Relaxed surfaces of MnPd15S16 (I-4)

Miller indices refer to the conventional cell with roughly a = 9.2 Å, c = 13.3 Å. A slab's termination, or an adsorbate's site, needn't be the most stable one. Unless it was free, the lattice is the bulk crystal's, which may come from another functional.

A (110) slab (2 Mn, 30 Pd and 32 S atoms), relaxed in r2SCAN:
64
Lattice="9.2861 0 0 0.168 9.2846 0 0 0 27.2879" pbc="T T F"
Pd 3.111 3.588 8.187
S 5.525 3.86 8.156
Pd 8.172 8.512 8.21
S 2.686 1.31 8.396
S 7.765 6.114 8.356
Pd 5.441 6.158 8.439
S 1.18 8.979 8.36
Pd 3.45 8.328 8.588
S 3.086 5.986 8.72
Pd 7.956 3.676 8.753
S 5.83 8.488 8.982
S 7.806 1.41 9.162
S 0.942 3.817 9.181
Pd 5.804 1.153 10.334
Mn 4.581 4.497 10.336
Pd 1.295 5.831 10.303
Pd 0.098 0.215 10.488
Pd 2.169 2.251 10.513
Pd 7.145 7.012 10.465
S 3.85 0.976 11.601
S 6.069 3.074 11.61
S 8.671 5.65 11.607
S 1.526 7.796 11.572
Pd 3.8 7.983 12.034
Pd 8.359 3.348 12.107
S 3.909 5.643 12.382
S 6.132 7.802 12.422
S 8.497 1.028 12.504
S 1.381 3.162 12.525
Pd 4.745 2.246 13.382
Pd 0.236 6.937 13.368
Pd 5.932 5.797 13.567
Pd 1.183 1.177 13.734
Pd 6.897 0.055 13.919
Pd 2.387 4.747 13.933
S 5.747 3.828 14.797
S 7.92 5.959 14.776
S 3.192 1.341 14.879
S 1.16 8.442 14.919
Pd 8.064 3.648 15.194
Pd 3.497 8.291 15.267
S 7.749 1.364 15.691
S 1.086 3.918 15.695
S 3.27 6.021 15.73
S 5.779 8.467 15.7
Pd 2.419 2.368 16.836
Pd 4.95 4.73 16.813
Pd 7.023 6.764 16.788
Pd 5.823 1.133 16.967
Pd 1.3 5.826 16.999
Mn 9.312 9.134 16.965
S 6.116 3.13 18.139
S 8.567 5.509 18.121
S 3.872 1.026 18.319
Pd 8.385 3.239 18.548
S 1.489 7.613 18.582
Pd 3.837 7.933 18.714
Pd 1.534 0.68 18.863
S 1.533 3.004 18.945
S 4.444 5.651 18.941
S 6.093 7.298 18.906
S 8.525 0.805 19.146
Pd 3.937 3.367 19.091
Pd 8.378 7.682 19.115

A (110) slab (2 Mn, 30 Pd and 32 S atoms, net moment 0.9 μB), relaxed in r2SCAN with the first 22 atoms held:
64
Lattice="9.2861 0 0 0.168 9.2846 0 0 0 26.9886" pbc="T T F"
Pd 4.729 2.27 11.833
Pd 0.166 6.923 11.884
Pd 1.171 1.176 12.084
Pd 5.924 5.792 12.09
Pd 6.915 0.045 12.341
Pd 2.366 4.683 12.29
S 3.146 1.351 13.321
S 5.724 3.804 13.295
S 7.872 5.967 13.342
S 1.131 8.508 13.332
Pd 3.454 8.308 13.647
Pd 8.046 3.626 13.657
S 3.206 6.015 14.043
S 7.777 1.333 14.111
S 1.064 3.846 14.082
S 5.762 8.49 14.1
Pd 0 0 15.34
Pd 2.372 2.33 15.34
Mn 4.727 4.642 15.34
Pd 1.266 5.799 15.322
Pd 7.082 6.955 15.34
Pd 5.821 1.16 15.359
S 7.63 0.947 7.263
S 1.383 3.903 7.508
S 3.293 5.925 7.569
S 5.649 8.319 7.579
Pd 3.455 8.113 7.966
Pd 9.27 2.233 8.082
Pd 5.696 1.104 8.616
Pd 1.24 5.924 8.663
Pd 4.614 4.68 8.949
Mn 8.869 9.016 8.941
Pd 2.528 2.581 9.003
Pd 6.927 7.019 8.983
S 6.011 3.074 9.951
S 8.584 5.664 9.998
S 1.437 7.839 10.032
S 3.856 0.996 10.085
Pd 8.29 3.362 10.456
Pd 3.754 7.999 10.622
S 8.423 1.046 10.924
S 1.331 3.155 10.887
S 3.93 5.67 10.908
S 6.055 7.797 10.96
S 3.858 0.975 16.586
S 6.059 3.117 16.602
S 8.594 5.609 16.568
S 1.479 7.76 16.567
Pd 8.344 3.333 16.918
Pd 3.761 7.982 16.908
S 8.464 1.016 17.303
S 1.364 3.17 17.305
S 3.862 5.666 17.291
S 6.075 7.805 17.295
Pd 0.165 6.912 18.329
Pd 4.73 2.265 18.354
Pd 1.079 1.268 18.603
Pd 5.788 5.902 18.585
Pd 2.938 4.091 18.834
Pd 7.665 8.734 18.804
S 2.923 1.958 19.837
S 5.072 4.074 19.834
S 7.632 6.598 19.81
S 0.51 8.714 19.819
